Relaxed structures from a DFT study of these cases:
- RuO4 adsorbed on a full inhibitor layer of (dimethylamino)trimethylsilane (bound by SiMe3(NMe2) → SiC5H14N* + ½ H2; 1.9 per nm²), less one molecule per cell, on bare Ru(0001)
- the reaction RuO4 → RuO3* + O* at a full inhibitor layer of (dimethylamino)trimethylsilane (bound by SiMe3(NMe2) → SiC5H14N* + ½ H2; 1.9 per nm²), less one molecule per cell, on bare Ru(0001)
- the reaction RuO4 → RuO3* + O* at a full inhibitor layer of (dimethylamino)trimethylsilane (bound by SiMe3(NMe2) → SiC5H14N* + ½ H2; 1.9 per nm²) on bare Ru(0001)
- RuO4 adsorbed on a full inhibitor layer of (dimethylamino)trimethylsilane (bound by SiMe3(NMe2) → SiC5H14N* + ½ H2; 1.9 per nm²) on bare Ru(0001)

They can include metastable forms and reference structures, such as a clean host or a free molecule. Learned potentials proposed many of the starting structures, and made any amorphous part.

A slab (C10H28N2O4Ru101Si2), relaxed in r2SCAN+rVV10 with the first 50 atoms held:
147
Lattice="13.485 0 0 -6.7425 11.6784 0 0 0 25" pbc="T T F"
Ru 0 1.557 6
Ru 2.697 1.557 6
Ru 5.394 1.557 6
Ru 8.091 1.557 6
Ru 10.788 1.557 6
Ru -1.349 3.893 6
Ru 1.348 3.893 6
Ru 4.045 3.893 6
Ru 6.742 3.893 6
Ru 9.439 3.893 6
Ru -2.697 6.229 6
Ru 0 6.229 6
Ru 2.697 6.229 6
Ru 5.394 6.229 6
Ru 8.091 6.229 6
Ru -4.046 8.564 6
Ru -1.349 8.564 6
Ru 1.348 8.564 6
Ru 4.045 8.564 6
Ru 6.742 8.564 6
Ru -5.394 10.9 6
Ru -2.697 10.9 6
Ru 0 10.9 6
Ru 2.697 10.9 6
Ru 5.394 10.9 6
Ru 1.348 0.779 8.126
Ru 4.045 0.779 8.126
Ru 6.742 0.779 8.126
Ru 9.439 0.779 8.126
Ru 12.136 0.779 8.126
Ru 0 3.114 8.126
Ru 2.697 3.114 8.126
Ru 5.394 3.114 8.126
Ru 8.091 3.114 8.126
Ru 10.788 3.114 8.126
Ru -1.349 5.45 8.126
Ru 1.348 5.45 8.126
Ru 4.045 5.45 8.126
Ru 6.742 5.45 8.126
Ru 9.439 5.45 8.126
Ru -2.697 7.786 8.126
Ru 0 7.786 8.126
Ru 2.697 7.786 8.126
Ru 5.394 7.786 8.126
Ru 8.091 7.786 8.126
Ru -4.046 10.121 8.126
Ru -1.349 10.121 8.126
Ru 1.348 10.121 8.126
Ru 4.045 10.121 8.126
Ru 6.742 10.121 8.126
Ru 0.002 1.571 10.245
Ru 5.398 6.231 10.245
Ru 8.084 6.229 10.243
Ru -1.345 8.559 10.243
Ru 4.041 8.564 10.243
Ru 0.009 10.892 10.248
Ru 2.694 1.565 10.251
Ru 5.395 1.562 10.253
Ru 8.091 1.563 10.25
Ru 10.784 1.558 10.255
Ru -1.338 3.89 10.257
Ru 1.342 3.888 10.263
Ru 4.05 3.9 10.255
Ru 6.742 3.898 10.255
Ru 9.441 3.893 10.254
Ru -2.697 6.226 10.256
Ru 0.001 6.217 10.253
Ru 2.69 6.228 10.255
Ru -4.047 8.56 10.256
Ru 1.344 8.571 10.265
Ru 6.74 8.558 10.25
Ru -5.395 10.915 10.258
Ru -2.685 10.894 10.253
Ru 2.689 10.893 10.259
Ru 5.386 10.899 10.255
Ru 1.338 0.746 12.32
Ru 4.057 0.787 12.279
Ru 6.739 0.82 12.273
Ru 9.461 0.797 12.295
Ru 12.108 0.761 12.274
Ru 2.726 3.128 12.324
Ru 5.409 3.085 12.289
Ru 8.1 3.088 12.298
Ru 10.758 3.127 12.295
Ru 9.467 5.441 12.286
Ru -1.37 5.454 12.289
Ru 1.361 5.466 12.29
Ru 4.018 5.455 12.282
Ru -0.005 7.747 12.31
Ru -2.676 7.754 12.283
Ru 2.681 7.759 12.285
Ru -4.041 10.133 12.281
Ru -1.371 10.14 12.324
Ru 4.048 10.148 12.284
Ru 6.735 10.133 12.283
Ru -0.011 3.102 12.394
Ru 6.745 5.422 12.361
Ru 5.359 7.805 12.355
Ru 8.117 7.797 12.351
Ru 1.344 10.139 12.384
H 3.025 3.59 14.35
O 6.719 5.371 14.305
O 5.293 7.861 14.306
O 8.16 7.898 14.298
C 1.286 0.304 14.405
C -1.675 10.422 14.417
H 0.188 7.314 14.459
H 9.261 0.343 14.626
N -0.085 2.996 14.669
H 11.277 3.028 14.69
N 1.361 10.241 14.654
H -6.313 11.365 14.716
H -4.553 11.452 14.748
H -1.798 11.479 14.704
H 7.512 0.601 14.836
H 11.995 1.402 14.792
H 2.39 8.382 14.805
H 3.434 9.815 14.801
H -2.571 9.885 14.771
H 0.937 4.845 14.889
H -0.833 4.957 14.883
C -1.38 2.443 15.118
Ru 6.737 7.033 15.108
C 1.606 11.627 15.105
C 2.852 2.901 15.21
C 0.018 4.36 15.23
C 2.478 9.413 15.162
Si 1.261 1.927 15.287
H 3.715 2.232 15.253
C -0.243 7.819 15.346
Si -0.246 9.683 15.326
H -1.268 7.453 15.452
H 2.913 3.577 16.071
H 12.018 2.486 16.211
H 0.344 7.452 16.195
H 1.758 11.667 16.191
H 0.002 4.341 16.329
H 2.507 9.409 16.26
O 6.752 7.038 16.794
C 0.946 1.629 17.117
C -0.307 10.222 17.126
H -0.442 11.3 17.235
H 0.108 0.953 17.292
H 1.838 1.145 17.528
H -1.176 9.741 17.585
H 0.78 2.542 17.695
H 0.571 9.925 17.705

A slab (C10H28N2O4Ru101Si2), relaxed in r2SCAN+rVV10 with the first 50 atoms held:
147
Lattice="13.485 0 0 -6.7425 11.6784 0 0 0 25" pbc="T T F"
Ru 0 1.557 6
Ru 2.697 1.557 6
Ru 5.394 1.557 6
Ru 8.091 1.557 6
Ru 10.788 1.557 6
Ru -1.349 3.893 6
Ru 1.348 3.893 6
Ru 4.045 3.893 6
Ru 6.742 3.893 6
Ru 9.439 3.893 6
Ru -2.697 6.229 6
Ru 0 6.229 6
Ru 2.697 6.229 6
Ru 5.394 6.229 6
Ru 8.091 6.229 6
Ru -4.046 8.564 6
Ru -1.349 8.564 6
Ru 1.348 8.564 6
Ru 4.045 8.564 6
Ru 6.742 8.564 6
Ru -5.394 10.9 6
Ru -2.697 10.9 6
Ru 0 10.9 6
Ru 2.697 10.9 6
Ru 5.394 10.9 6
Ru 1.348 0.779 8.126
Ru 4.045 0.779 8.126
Ru 6.742 0.779 8.126
Ru 9.439 0.779 8.126
Ru 12.136 0.779 8.126
Ru 0 3.114 8.126
Ru 2.697 3.114 8.126
Ru 5.394 3.114 8.126
Ru 8.091 3.114 8.126
Ru 10.788 3.114 8.126
Ru -1.349 5.45 8.126
Ru 1.348 5.45 8.126
Ru 4.045 5.45 8.126
Ru 6.742 5.45 8.126
Ru 9.439 5.45 8.126
Ru -2.697 7.786 8.126
Ru 0 7.786 8.126
Ru 2.697 7.786 8.126
Ru 5.394 7.786 8.126
Ru 8.091 7.786 8.126
Ru -4.046 10.121 8.126
Ru -1.349 10.121 8.126
Ru 1.348 10.121 8.126
Ru 4.045 10.121 8.126
Ru 6.742 10.121 8.126
Ru -0.001 1.567 10.246
Ru 8.091 1.561 10.243
Ru 4.055 3.897 10.247
Ru 6.742 3.893 10.241
Ru 2.699 6.24 10.237
Ru 5.398 6.204 10.235
Ru 8.084 6.242 10.245
Ru -1.348 8.563 10.244
Ru 4.01 8.578 10.232
Ru 6.775 8.572 10.246
Ru 5.388 10.898 10.247
Ru 2.694 1.56 10.254
Ru 5.396 1.565 10.257
Ru 10.785 1.558 10.252
Ru -1.339 3.891 10.253
Ru 1.347 3.893 10.271
Ru 9.434 3.899 10.256
Ru -2.699 6.228 10.268
Ru 0 6.221 10.258
Ru -4.044 8.562 10.252
Ru 1.338 8.581 10.268
Ru -5.389 10.914 10.26
Ru -2.687 10.891 10.252
Ru 0.009 10.893 10.257
Ru 2.687 10.898 10.255
Ru 1.346 0.747 12.323
Ru 12.11 0.749 12.273
Ru 4.061 0.783 12.274
Ru 6.74 0.827 12.274
Ru 9.456 0.808 12.293
Ru 2.701 3.093 12.325
Ru 5.424 3.123 12.316
Ru 8.129 3.09 12.296
Ru 10.758 3.129 12.286
Ru 9.454 5.435 12.301
Ru -1.372 5.45 12.29
Ru 1.353 5.463 12.279
Ru 2.732 7.737 12.334
Ru -2.695 7.758 12.294
Ru -0.036 7.764 12.311
Ru 5.381 7.904 12.25
Ru -4.072 10.089 12.29
Ru -1.375 10.143 12.337
Ru 4.065 10.139 12.29
Ru 6.74 10.119 12.292
Ru -0.014 3.097 12.384
Ru 3.992 5.453 12.411
Ru 8.045 7.756 12.406
Ru 1.363 10.143 12.389
Ru 6.818 5.424 12.456
O 5.387 4.743 13.827
O 3.257 6.58 13.958
O 7.378 6.666 13.986
H 3.036 3.692 14.215
Ru 5.343 6.723 14.344
C 1.384 0.356 14.418
H 0.38 7.367 14.355
C -1.607 10.424 14.443
H 9.192 0.497 14.584
H 7.42 0.651 14.728
N -0.07 3.012 14.654
H 11.294 2.978 14.718
N 1.408 10.325 14.661
H -1.722 11.48 14.736
H -4.422 11.553 14.743
H 12.064 1.375 14.8
H -0.86 4.961 14.837
H -2.502 9.893 14.802
H 3.502 10.01 14.803
H -6.177 11.389 14.765
H 0.915 4.884 14.873
C 8.288 0.063 15.048
H 2.533 8.545 15.011
C -1.338 2.418 15.128
C 2.881 3.013 15.093
H 3.768 2.38 15.164
C -0.001 4.384 15.2
C 2.573 9.608 15.235
Si 1.323 1.998 15.256
H -1.103 7.406 15.34
C -0.095 7.82 15.254
Si -0.162 9.682 15.321
O 5.241 7.75 15.683
H 2.933 3.744 15.909
H 8.403 0.165 16.135
H 0.511 7.433 16.081
H -1.401 2.454 16.223
H -0.032 4.376 16.299
H 2.624 9.753 16.322
C 1.069 1.756 17.103
C -0.224 10.137 17.144
H 0.256 1.061 17.325
H -0.396 11.204 17.302
H 1.984 1.313 17.507
H -1.068 9.606 17.595
H 0.891 2.683 17.653
H 0.673 9.848 17.697

A slab (C10H28N2Ru100Si2), relaxed in r2SCAN+rVV10 with the first 50 atoms held:
142
Lattice="13.485 0 0 -6.7425 11.6784 0 0 0 25" pbc="T T F"
Ru 0 1.557 6
Ru 2.697 1.557 6
Ru 5.394 1.557 6
Ru 8.091 1.557 6
Ru 10.788 1.557 6
Ru -1.349 3.893 6
Ru 1.348 3.893 6
Ru 4.045 3.893 6
Ru 6.742 3.893 6
Ru 9.439 3.893 6
Ru -2.697 6.229 6
Ru 0 6.229 6
Ru 2.697 6.229 6
Ru 5.394 6.229 6
Ru 8.091 6.229 6
Ru -4.046 8.564 6
Ru -1.349 8.564 6
Ru 1.348 8.564 6
Ru 4.045 8.564 6
Ru 6.742 8.564 6
Ru -5.394 10.9 6
Ru -2.697 10.9 6
Ru 0 10.9 6
Ru 2.697 10.9 6
Ru 5.394 10.9 6
Ru 1.348 0.779 8.126
Ru 4.045 0.779 8.126
Ru 6.742 0.779 8.126
Ru 9.439 0.779 8.126
Ru 12.136 0.779 8.126
Ru 0 3.114 8.126
Ru 2.697 3.114 8.126
Ru 5.394 3.114 8.126
Ru 8.091 3.114 8.126
Ru 10.788 3.114 8.126
Ru -1.349 5.45 8.126
Ru 1.348 5.45 8.126
Ru 4.045 5.45 8.126
Ru 6.742 5.45 8.126
Ru 9.439 5.45 8.126
Ru -2.697 7.786 8.126
Ru 0 7.786 8.126
Ru 2.697 7.786 8.126
Ru 5.394 7.786 8.126
Ru 8.091 7.786 8.126
Ru -4.046 10.121 8.126
Ru -1.349 10.121 8.126
Ru 1.348 10.121 8.126
Ru 4.045 10.121 8.126
Ru 6.742 10.121 8.126
Ru 2.695 1.565 10.24
Ru 5.396 1.568 10.246
Ru 8.095 1.559 10.246
Ru 6.741 3.893 10.247
Ru -0.002 6.227 10.249
Ru -1.346 8.559 10.225
Ru 4.045 8.566 10.248
Ru -2.698 10.888 10.25
Ru 0.008 10.889 10.25
Ru 5.385 10.891 10.246
Ru 0.006 1.569 10.252
Ru 10.777 1.561 10.252
Ru -1.341 3.888 10.259
Ru 1.348 3.887 10.263
Ru 4.045 3.894 10.256
Ru 9.437 3.897 10.261
Ru -2.699 6.226 10.252
Ru 2.696 6.228 10.257
Ru 5.394 6.231 10.251
Ru 8.092 6.23 10.251
Ru -4.049 8.565 10.25
Ru 1.341 8.571 10.26
Ru 6.741 8.558 10.259
Ru -5.385 10.909 10.257
Ru 2.688 10.895 10.257
Ru 12.126 0.748 12.294
Ru 1.3 0.76 12.337
Ru 4.039 0.768 12.299
Ru 6.721 0.799 12.3
Ru 9.442 0.803 12.295
Ru 2.723 3.12 12.296
Ru 8.099 3.125 12.304
Ru 10.749 3.125 12.298
Ru 5.383 3.153 12.301
Ru 4.047 5.45 12.306
Ru 6.742 5.444 12.305
Ru -1.362 5.48 12.291
Ru 1.355 5.47 12.295
Ru 9.441 5.458 12.304
Ru -2.705 7.786 12.298
Ru -0.02 7.762 12.29
Ru 2.711 7.767 12.295
Ru 5.388 7.777 12.307
Ru 8.098 7.781 12.305
Ru -4.043 10.081 12.301
Ru 4.044 10.093 12.287
Ru 6.76 10.111 12.319
Ru -1.353 10.166 12.331
Ru 0.01 3.147 12.407
Ru 1.375 10.094 12.413
C 0.052 0.232 14.038
C -1.175 11.51 14.029
H 12.4 0.454 14.157
H 6.337 0.689 14.173
H 4.649 0.279 14.469
H 6.871 10.886 14.474
N -0.006 3.112 14.725
N 1.327 10.104 14.729
H 11.422 2.566 14.835
H -1.746 4.308 14.811
H -1.061 7.934 14.827
H 3.212 11.044 14.842
H 8.585 0.49 14.865
H 3.053 2.049 14.923
H 1.859 4.115 14.947
H 0.434 5.167 14.917
H 1.303 7.988 14.933
H 2.912 8.724 14.948
C -1.39 3.349 15.2
C 2.197 11.197 15.224
Si 0.623 1.497 15.29
C 0.824 4.208 15.279
C 1.876 8.845 15.286
Si -0.403 10.331 15.262
C -1.232 8.695 15.594
H -2.314 8.858 15.626
C 2.439 1.579 15.696
H 2.792 0.549 15.814
H -1.434 3.377 16.295
H 2.231 11.208 16.321
H 0.789 4.21 16.379
H 1.868 8.867 16.386
H 2.598 2.1 16.645
H -0.918 8.3 16.566
H 12.193 0.919 16.815
H 6.737 0.556 16.86
C -0.219 1.086 16.92
C -0.381 11.211 16.923
H 0.221 0.161 17.304
H -1.409 11.262 17.293
H -0.066 1.856 17.68
H 0.205 10.675 17.675

A slab (C10H28N2O4Ru101Si2), relaxed in r2SCAN+rVV10 with the first 50 atoms held:
147
Lattice="13.485 0 0 -6.7425 11.6784 0 0 0 25" pbc="T T F"
Ru 0 1.557 6
Ru 2.697 1.557 6
Ru 5.394 1.557 6
Ru 8.091 1.557 6
Ru 10.788 1.557 6
Ru -1.349 3.893 6
Ru 1.348 3.893 6
Ru 4.045 3.893 6
Ru 6.742 3.893 6
Ru 9.439 3.893 6
Ru -2.697 6.229 6
Ru 0 6.229 6
Ru 2.697 6.229 6
Ru 5.394 6.229 6
Ru 8.091 6.229 6
Ru -4.046 8.564 6
Ru -1.349 8.564 6
Ru 1.348 8.564 6
Ru 4.045 8.564 6
Ru 6.742 8.564 6
Ru -5.394 10.9 6
Ru -2.697 10.9 6
Ru 0 10.9 6
Ru 2.697 10.9 6
Ru 5.394 10.9 6
Ru 1.348 0.779 8.126
Ru 4.045 0.779 8.126
Ru 6.742 0.779 8.126
Ru 9.439 0.779 8.126
Ru 12.136 0.779 8.126
Ru 0 3.114 8.126
Ru 2.697 3.114 8.126
Ru 5.394 3.114 8.126
Ru 8.091 3.114 8.126
Ru 10.788 3.114 8.126
Ru -1.349 5.45 8.126
Ru 1.348 5.45 8.126
Ru 4.045 5.45 8.126
Ru 6.742 5.45 8.126
Ru 9.439 5.45 8.126
Ru -2.697 7.786 8.126
Ru 0 7.786 8.126
Ru 2.697 7.786 8.126
Ru 5.394 7.786 8.126
Ru 8.091 7.786 8.126
Ru -4.046 10.121 8.126
Ru -1.349 10.121 8.126
Ru 1.348 10.121 8.126
Ru 4.045 10.121 8.126
Ru 6.742 10.121 8.126
Ru 0 1.566 10.25
Ru 6.719 3.888 10.238
Ru 9.428 3.877 10.237
Ru 2.686 6.231 10.248
Ru 8.068 6.23 10.237
Ru -2.662 6.25 10.185
Ru -1.339 8.573 10.238
Ru 4.042 8.566 10.246
Ru -2.691 10.885 10.247
Ru 0.005 10.881 10.246
Ru 2.686 1.559 10.25
Ru 5.387 1.564 10.253
Ru 8.084 1.567 10.254
Ru 10.792 1.563 10.265
Ru -1.349 3.877 10.276
Ru 1.336 3.89 10.265
Ru 4.047 3.886 10.259
Ru 0.012 6.217 10.253
Ru 5.399 6.219 10.262
Ru -4.058 8.556 10.267
Ru 1.347 8.573 10.263
Ru 6.753 8.563 10.267
Ru -5.394 10.909 10.258
Ru 2.693 10.889 10.257
Ru 5.387 10.897 10.262
Ru 9.528 5.502 12.211
Ru 1.349 0.739 12.324
Ru 12.12 0.745 12.289
Ru 4.058 0.789 12.273
Ru 6.739 0.767 12.267
Ru 9.464 0.762 12.279
Ru 2.722 3.129 12.326
Ru 5.326 3.07 12.339
Ru 10.703 3.136 12.348
Ru -1.339 5.462 12.274
Ru 1.368 5.464 12.289
Ru 3.999 5.498 12.288
Ru -2.679 7.777 12.274
Ru -0.01 7.759 12.31
Ru 2.717 7.752 12.289
Ru 5.352 7.798 12.295
Ru -4.075 10.092 12.293
Ru 4.069 10.117 12.298
Ru 6.733 10.108 12.309
Ru -1.387 10.151 12.331
Ru -0.012 3.088 12.405
Ru 8.139 3.073 12.428
Ru 6.718 5.519 12.437
Ru 8.065 7.735 12.407
Ru 1.351 10.141 12.387
O 6.623 3.832 13.561
O 9.307 3.38 14.086
O 7.596 6.437 14.06
H 3.064 3.673 14.314
C 1.441 0.33 14.413
H 0.263 7.367 14.379
C -1.669 10.489 14.419
Ru 9.08 5.266 14.477
H 9.177 0.462 14.595
H 7.407 0.666 14.711
N -0.049 2.938 14.688
N 1.337 10.317 14.656
H -4.361 11.527 14.724
H -1.757 11.549 14.707
H 12.153 1.242 14.779
H 11.318 2.811 14.844
H -2.578 9.981 14.778
H -6.114 11.354 14.761
H -0.936 4.845 14.934
H 0.843 4.848 14.918
H 2.419 8.513 14.944
H 3.415 9.974 14.863
C 8.254 0.053 15.044
C -1.28 2.267 15.171
C 2.902 3.007 15.194
C 2.469 9.563 15.238
Si 1.364 1.955 15.287
H 3.799 2.391 15.287
C -0.04 4.303 15.259
H -1.26 7.441 15.299
C -0.242 7.841 15.251
Si -0.256 9.703 15.308
O -3.219 5.879 15.531
H 2.897 3.718 16.028
H 8.352 0.158 16.132
H 0.313 7.445 16.11
H 12.193 2.222 16.267
H 2.471 9.639 16.334
H -0.05 4.274 16.357
C 1.115 1.65 17.127
C -0.322 10.17 17.128
H 0.341 0.91 17.332
H -0.459 11.242 17.284
H 2.054 1.249 17.521
H -1.191 9.667 17.564
H 0.888 2.554 17.699
H 0.553 9.849 17.698

A slab (C10H28N2O4Ru101Si2, net moment 0.6 μB), relaxed in r2SCAN+rVV10 with the first 50 atoms held:
147
Lattice="13.485 0 0 -6.7425 11.6784 0 0 0 25" pbc="T T F"
Ru 0 1.557 6
Ru 2.697 1.557 6
Ru 5.394 1.557 6
Ru 8.091 1.557 6
Ru 10.788 1.557 6
Ru -1.349 3.893 6
Ru 1.348 3.893 6
Ru 4.045 3.893 6
Ru 6.742 3.893 6
Ru 9.439 3.893 6
Ru -2.697 6.229 6
Ru 0 6.229 6
Ru 2.697 6.229 6
Ru 5.394 6.229 6
Ru 8.091 6.229 6
Ru -4.046 8.564 6
Ru -1.349 8.564 6
Ru 1.348 8.564 6
Ru 4.045 8.564 6
Ru 6.742 8.564 6
Ru -5.394 10.9 6
Ru -2.697 10.9 6
Ru 0 10.9 6
Ru 2.697 10.9 6
Ru 5.394 10.9 6
Ru 1.348 0.779 8.126
Ru 4.045 0.779 8.126
Ru 6.742 0.779 8.126
Ru 9.439 0.779 8.126
Ru 12.136 0.779 8.126
Ru 0 3.114 8.126
Ru 2.697 3.114 8.126
Ru 5.394 3.114 8.126
Ru 8.091 3.114 8.126
Ru 10.788 3.114 8.126
Ru -1.349 5.45 8.126
Ru 1.348 5.45 8.126
Ru 4.045 5.45 8.126
Ru 6.742 5.45 8.126
Ru 9.439 5.45 8.126
Ru -2.697 7.786 8.126
Ru 0 7.786 8.126
Ru 2.697 7.786 8.126
Ru 5.394 7.786 8.126
Ru 8.091 7.786 8.126
Ru -4.046 10.121 8.126
Ru -1.349 10.121 8.126
Ru 1.348 10.121 8.126
Ru 4.045 10.121 8.126
Ru 6.742 10.121 8.126
Ru 0.001 1.566 10.25
Ru 6.719 3.888 10.237
Ru 9.428 3.875 10.235
Ru -2.662 6.25 10.19
Ru 2.686 6.231 10.248
Ru 8.065 6.232 10.234
Ru -1.34 8.573 10.238
Ru 4.041 8.567 10.247
Ru -2.69 10.886 10.248
Ru 0.005 10.881 10.247
Ru 2.687 1.559 10.251
Ru 5.387 1.564 10.252
Ru 8.085 1.567 10.253
Ru 10.793 1.564 10.264
Ru -1.348 3.877 10.275
Ru 1.337 3.89 10.266
Ru 4.046 3.886 10.26
Ru 0.012 6.218 10.254
Ru 5.4 6.218 10.262
Ru -4.059 8.557 10.264
Ru 1.346 8.573 10.263
Ru 6.754 8.564 10.266
Ru -5.395 10.91 10.258
Ru 2.693 10.889 10.257
Ru 5.387 10.896 10.261
Ru 9.527 5.504 12.206
Ru 1.35 0.739 12.325
Ru 12.121 0.744 12.289
Ru 4.059 0.789 12.273
Ru 6.739 0.767 12.267
Ru 9.465 0.763 12.278
Ru 2.723 3.13 12.327
Ru 5.331 3.073 12.338
Ru 10.702 3.14 12.346
Ru -1.341 5.461 12.273
Ru 1.367 5.466 12.289
Ru 4 5.499 12.288
Ru -2.68 7.777 12.272
Ru -0.01 7.76 12.311
Ru 2.718 7.752 12.289
Ru 5.353 7.798 12.295
Ru -4.074 10.093 12.292
Ru 4.07 10.117 12.298
Ru 6.733 10.109 12.307
Ru -1.387 10.152 12.331
Ru -0.011 3.089 12.404
Ru 8.141 3.073 12.426
Ru 6.719 5.52 12.437
Ru 8.068 7.734 12.404
Ru 1.351 10.141 12.387
O 6.628 3.834 13.565
O 9.327 3.373 14.076
O 7.603 6.449 14.055
H 3.064 3.69 14.3
C 1.453 0.34 14.417
H 0.254 7.369 14.387
C -1.665 10.496 14.419
Ru 9.063 5.252 14.507
H 9.187 0.458 14.592
H 7.418 0.668 14.712
N -0.049 2.94 14.688
N 1.341 10.318 14.657
H -4.346 11.543 14.725
H -1.751 11.557 14.704
H 12.163 1.237 14.779
H -2.575 9.991 14.778
H -6.097 11.361 14.768
H 11.319 2.801 14.851
H -0.948 4.842 14.93
H 0.831 4.856 14.918
H 2.417 8.509 14.945
H 3.417 9.967 14.863
C 8.264 0.053 15.043
C -1.275 2.261 15.173
C 2.904 3.025 15.181
C 2.47 9.559 15.239
Si 1.37 1.968 15.284
H 3.804 2.413 15.277
C -0.05 4.306 15.258
H -1.266 7.453 15.31
C -0.245 7.847 15.259
Si -0.254 9.71 15.311
O -3.257 5.855 15.582
H 2.898 3.741 16.012
H 8.365 0.159 16.131
H 0.309 7.451 16.118
H 12.203 2.213 16.269
H 2.472 9.635 16.335
H -0.063 4.278 16.356
C 1.131 1.671 17.128
C -0.317 10.184 17.129
H 0.364 0.925 17.34
H -0.449 11.258 17.279
H 2.075 1.28 17.52
H -1.187 9.688 17.569
H 0.898 2.576 17.695
H 0.558 9.863 17.7

A slab (C10H28N2O4Ru101Si2), relaxed in r2SCAN+rVV10 with the first 50 atoms held:
147
Lattice="13.485 0 0 -6.7425 11.6784 0 0 0 25" pbc="T T F"
Ru 0 1.557 6
Ru 2.697 1.557 6
Ru 5.394 1.557 6
Ru 8.091 1.557 6
Ru 10.788 1.557 6
Ru -1.349 3.893 6
Ru 1.348 3.893 6
Ru 4.045 3.893 6
Ru 6.742 3.893 6
Ru 9.439 3.893 6
Ru -2.697 6.229 6
Ru 0 6.229 6
Ru 2.697 6.229 6
Ru 5.394 6.229 6
Ru 8.091 6.229 6
Ru -4.046 8.564 6
Ru -1.349 8.564 6
Ru 1.348 8.564 6
Ru 4.045 8.564 6
Ru 6.742 8.564 6
Ru -5.394 10.9 6
Ru -2.697 10.9 6
Ru 0 10.9 6
Ru 2.697 10.9 6
Ru 5.394 10.9 6
Ru 1.348 0.779 8.126
Ru 4.045 0.779 8.126
Ru 6.742 0.779 8.126
Ru 9.439 0.779 8.126
Ru 12.136 0.779 8.126
Ru 0 3.114 8.126
Ru 2.697 3.114 8.126
Ru 5.394 3.114 8.126
Ru 8.091 3.114 8.126
Ru 10.788 3.114 8.126
Ru -1.349 5.45 8.126
Ru 1.348 5.45 8.126
Ru 4.045 5.45 8.126
Ru 6.742 5.45 8.126
Ru 9.439 5.45 8.126
Ru -2.697 7.786 8.126
Ru 0 7.786 8.126
Ru 2.697 7.786 8.126
Ru 5.394 7.786 8.126
Ru 8.091 7.786 8.126
Ru -4.046 10.121 8.126
Ru -1.349 10.121 8.126
Ru 1.348 10.121 8.126
Ru 4.045 10.121 8.126
Ru 6.742 10.121 8.126
Ru 2.689 1.562 10.237
Ru 6.722 3.885 10.238
Ru 9.428 3.882 10.247
Ru -2.667 6.246 10.182
Ru 0.007 6.224 10.25
Ru 8.075 6.229 10.244
Ru -1.343 8.566 10.223
Ru 4.045 8.569 10.25
Ru 0.005 10.879 10.245
Ru 5.382 10.889 10.248
Ru 0.004 1.567 10.254
Ru 5.382 1.571 10.252
Ru 8.09 1.564 10.26
Ru 10.783 1.568 10.261
Ru -1.35 3.872 10.279
Ru 1.341 3.887 10.259
Ru 4.039 3.884 10.257
Ru 2.688 6.231 10.25
Ru 5.397 6.222 10.264
Ru -4.06 8.561 10.255
Ru 1.339 8.57 10.259
Ru 6.754 8.558 10.271
Ru -5.382 10.906 10.257
Ru -2.701 10.883 10.252
Ru 2.69 10.893 10.259
Ru 9.534 5.506 12.233
Ru 6.713 0.746 12.279
Ru 12.135 0.742 12.299
Ru 1.301 0.761 12.337
Ru 4.031 0.768 12.299
Ru 9.446 0.763 12.285
Ru 2.723 3.114 12.291
Ru 5.296 3.091 12.348
Ru -1.335 5.478 12.276
Ru 1.355 5.464 12.295
Ru 3.994 5.478 12.291
Ru -2.682 7.807 12.277
Ru -0.027 7.761 12.287
Ru 2.709 7.763 12.289
Ru 5.346 7.792 12.296
Ru -4.053 10.066 12.302
Ru 4.043 10.092 12.286
Ru 6.756 10.132 12.322
Ru -1.363 10.169 12.33
Ru 0.022 3.139 12.411
Ru 8.138 3.072 12.426
Ru 10.701 3.132 12.366
Ru 6.711 5.52 12.42
Ru 8.073 7.743 12.416
Ru 1.374 10.102 12.408
O 6.626 3.84 13.554
C 0.045 0.233 14.035
O 7.568 6.449 14.04
C -1.178 11.47 14.047
O 9.32 3.362 14.081
H 12.399 0.489 14.165
H 6.328 0.647 14.177
H 4.651 0.231 14.496
Ru 9.017 5.239 14.495
H 6.844 10.883 14.469
N 0.178 3.129 14.729
N 1.361 10.174 14.717
H 8.461 0.604 14.811
H 2.168 3.897 14.838
H 0.882 5.119 14.81
H -0.849 7.847 14.764
H 3.17 11.26 14.79
H -1.391 4.538 14.881
H 3.119 1.807 14.998
H 11.567 2.854 15.011
H 1.505 8.068 14.964
H 3.05 8.93 14.977
C 1.165 4.129 15.197
C 2.148 11.344 15.177
Si 0.651 1.464 15.308
C -1.13 3.555 15.285
C 2.006 8.975 15.304
Si -0.377 10.283 15.26
C -1.103 8.59 15.528
H -2.196 8.658 15.521
O -3.357 5.862 15.611
H 2.716 0.312 15.848
C 2.458 1.372 15.751
H 1.174 4.186 16.295
H 2.194 11.383 16.272
H -1.083 3.643 16.376
H 1.984 9.018 16.402
H -0.802 8.197 16.504
H 2.649 1.855 16.714
H 12.126 1.073 16.766
H 6.644 0.485 16.909
C -0.276 1.116 16.902
C -0.409 11.117 16.942
H 0.05 0.143 17.279
H -1.438 11.091 17.314
H -0.063 1.854 17.68
H 0.21 10.596 17.678
